Relaxed structures: R-3m AgScO2(0001) on R-3 ZnPtF6(01-12)

6 cells of AgScO2(0001) on 2 of ZnPtF6(01-12), with [1-100] along [01-1-1]; the film is strained by +1.8% and −2.8% in the plane and +0.4% along its normal. The learned potential PET-MAD placed the film on the substrate, for up to three pairs of terminations. DFT then relaxed up to 6 Å on each side of the interface, with the rest of the substrate held and the rest of the film rigid, and the same atoms of each slab alone.

The interface (18 Ag, 60 F, 36 O, 10 Pt, 18 Sc and 10 Zn atoms), relaxed in r2SCAN+rVV10:
152
Lattice="0 5.3852 0 -9.7692 0 0 0 0 50.4" pbc="T T F"
F -6.603 4.907 6.767
F -1.718 4.907 6.767
F -8.896 0.302 7.939
F -4.011 0.302 7.939
F -8.186 2.999 7.919
F -3.301 2.999 7.919
Pt -7.329 4.661 8.493
Pt -2.444 4.661 8.493
Zn -9.69 1.945 8.677
Zn -4.805 1.945 8.677
F -6.488 0.951 9.046
F -1.604 0.951 9.046
F -5.757 3.636 9.022
F -0.873 3.636 9.022
F -8.093 4.379 10.313
F -3.208 4.379 10.313
F -8.924 1.685 10.464
F -4.04 1.685 10.464
F -6.443 2.418 11.589
F -1.558 2.418 11.589
F -5.683 5.148 11.606
F -0.798 5.148 11.606
Pt -9.762 1.435 12.206
Pt -4.877 1.435 12.206
Zn -7.335 4.13 12.164
Zn -2.45 4.13 12.164
F -8.18 0.464 12.781
F -3.296 0.464 12.781
F -8.972 3.119 12.767
F -4.087 3.119 12.767
F -5.676 1.187 13.958
F -0.791 1.187 13.958
F -6.535 3.893 14.026
F -1.651 3.893 14.026
F -8.124 1.961 15.217
F -3.24 1.961 15.217
F -8.916 4.616 15.203
F -4.031 4.616 15.203
Zn -4.885 0.955 15.794
Zn 0 0.955 15.794
Pt -7.327 3.647 15.794
Pt -2.442 3.647 15.794
F -5.738 2.679 16.385
F -0.853 2.679 16.385
F -6.529 5.334 16.37
F -1.645 5.334 16.37
F -8.978 0.723 17.63
F -4.093 0.723 17.63
F -8.118 3.402 17.562
F -3.234 3.402 17.562
F -6.473 1.446 18.806
F -1.589 1.446 18.806
F -5.682 4.176 18.821
F -0.797 4.176 18.821
Pt -4.891 0.471 19.381
Pt -0.005 0.473 19.38
Zn -7.313 3.159 19.437
Zn -2.431 3.161 19.427
F -8.963 2.139 19.974
F -4.078 2.136 19.976
F -8.21 4.873 19.994
F -3.327 4.873 19.993
F -5.701 0.201 21.132
F -0.823 0.236 21.129
F -1.625 2.944 21.247
F -6.518 2.864 21.268
F -3.165 0.912 22.527
F -8.072 0.869 22.575
F -8.823 3.613 22.569
F -3.939 3.625 22.593
Zn -9.753 5.292 22.867
Zn -4.836 5.325 22.87
Pt -7.212 2.584 23.108
Pt -2.314 2.604 23.091
F -5.606 1.53 23.733
F -0.71 1.561 23.701
F -6.302 4.27 23.744
F -1.426 4.262 23.736
F -2.996 2.288 24.881
F -7.9 2.387 24.892
Ag -0.323 2.245 26.025
Ag -4.635 1.517 26.182
Ag -6.168 4.21 26.168
O -9.413 0.826 27.697
O -6.116 0.773 27.679
O -2.938 0.782 27.703
O -1.226 3.435 27.709
O -7.764 3.465 27.749
O -4.558 3.467 27.711
Sc -7.813 5.292 28.646
Sc -1.269 5.288 28.595
Sc -2.867 2.587 28.68
Sc -9.394 2.604 28.818
Sc -6.172 2.592 28.788
Sc -4.485 5.264 28.797
O -7.765 1.679 29.8
O -4.514 1.714 29.795
O -1.279 1.685 29.786
O -9.412 4.447 29.78
O -6.164 4.419 29.792
O -2.864 4.385 29.775
Ag -7.776 1.691 31.832
Ag -4.519 1.691 31.832
Ag -1.263 1.691 31.832
Ag -9.404 4.384 31.832
Ag -6.148 4.384 31.832
Ag -2.891 4.384 31.832
O -7.776 1.676 33.902
O -4.52 1.676 33.902
O -1.263 1.676 33.902
O -9.404 4.369 33.902
O -6.148 4.369 33.902
O -2.892 4.369 33.902
Sc -9.404 0.794 34.939
Sc -6.148 0.794 34.939
Sc -2.891 0.794 34.939
Sc -7.776 3.486 34.939
Sc -4.52 3.486 34.939
Sc -1.263 3.486 34.939
O -9.404 2.604 35.977
O -6.148 2.604 35.977
O -2.891 2.604 35.977
O -7.776 5.297 35.977
O -4.52 5.297 35.977
O -1.263 5.297 35.977
Ag -9.404 2.589 38.046
Ag -6.148 2.589 38.046
Ag -2.891 2.589 38.046
Ag -7.776 5.281 38.046
Ag -4.519 5.281 38.046
Ag -1.263 5.281 38.046
O -9.404 2.611 40.1
O -6.148 2.611 40.1
O -2.891 2.611 40.1
O -7.775 5.248 40.111
O -4.519 5.248 40.111
O -1.262 5.248 40.111
Sc -7.777 1.687 41.085
Sc -4.521 1.687 41.085
Sc -1.264 1.687 41.085
Sc -9.404 4.415 41.186
Sc -6.147 4.415 41.186
Sc -2.891 4.415 41.186
O -9.404 0.831 42.138
O -6.147 0.831 42.138
O -2.891 0.831 42.138
O -7.776 3.493 42.216
O -4.519 3.493 42.216
O -1.263 3.493 42.216
Ag -9.406 2.536 43.625
Ag -6.149 2.536 43.625
Ag -2.893 2.536 43.625

The strained slab of R-3m AgScO2(0001) alone (18 Ag, 36 O and 18 Sc atoms), relaxed in r2SCAN+rVV10:
72
Lattice="0 5.3852 0 -9.7692 0 0 0 0 30.72" pbc="T T F"
Ag -9.401 4.471 6.643
Ag -6.144 4.471 6.643
Ag -2.888 4.471 6.643
O -7.772 3.501 8.052
O -4.516 3.501 8.052
O -1.259 3.501 8.052
O -9.4 0.759 8.15
O -6.144 0.759 8.15
O -2.887 0.759 8.15
Sc -9.4 2.566 9.086
Sc -6.144 2.566 9.086
Sc -2.888 2.566 9.086
Sc -7.772 5.297 9.23
Sc -4.516 5.297 9.23
Sc -1.259 5.297 9.23
O -7.772 1.744 10.175
O -4.516 1.744 10.175
O -1.259 1.744 10.175
O -9.4 4.364 10.191
O -6.144 4.364 10.191
O -2.888 4.364 10.191
Ag -7.774 1.696 12.252
Ag -4.518 1.696 12.252
Ag -1.261 1.696 12.252
Ag -9.402 4.389 12.252
Ag -6.146 4.389 12.252
Ag -2.889 4.389 12.252
O -7.774 1.681 14.322
O -4.518 1.681 14.322
O -1.261 1.681 14.322
O -9.402 4.373 14.322
O -6.146 4.373 14.322
O -2.89 4.373 14.322
Sc -9.402 0.799 15.36
Sc -6.146 0.799 15.36
Sc -2.89 0.799 15.36
Sc -7.774 3.491 15.36
Sc -4.518 3.491 15.36
Sc -1.261 3.491 15.36
O -9.402 2.609 16.397
O -6.146 2.609 16.397
O -2.89 2.609 16.397
O -7.774 5.302 16.397
O -4.518 5.302 16.397
O -1.261 5.302 16.397
Ag -9.402 2.594 18.467
Ag -6.146 2.594 18.467
Ag -2.889 2.594 18.467
Ag -7.774 5.286 18.467
Ag -4.518 5.286 18.467
Ag -1.261 5.286 18.467
O -9.402 2.616 20.52
O -6.146 2.616 20.52
O -2.889 2.616 20.52
O -7.773 5.253 20.532
O -4.517 5.253 20.532
O -1.261 5.253 20.532
Sc -7.775 1.692 21.505
Sc -4.519 1.692 21.505
Sc -1.263 1.692 21.505
Sc -9.402 4.42 21.606
Sc -6.145 4.42 21.606
Sc -2.889 4.42 21.606
O -9.402 0.836 22.559
O -6.145 0.836 22.559
O -2.889 0.836 22.559
O -7.774 3.498 22.637
O -4.518 3.498 22.637
O -1.261 3.498 22.637
Ag -9.404 2.541 24.046
Ag -6.147 2.541 24.046
Ag -2.891 2.541 24.046
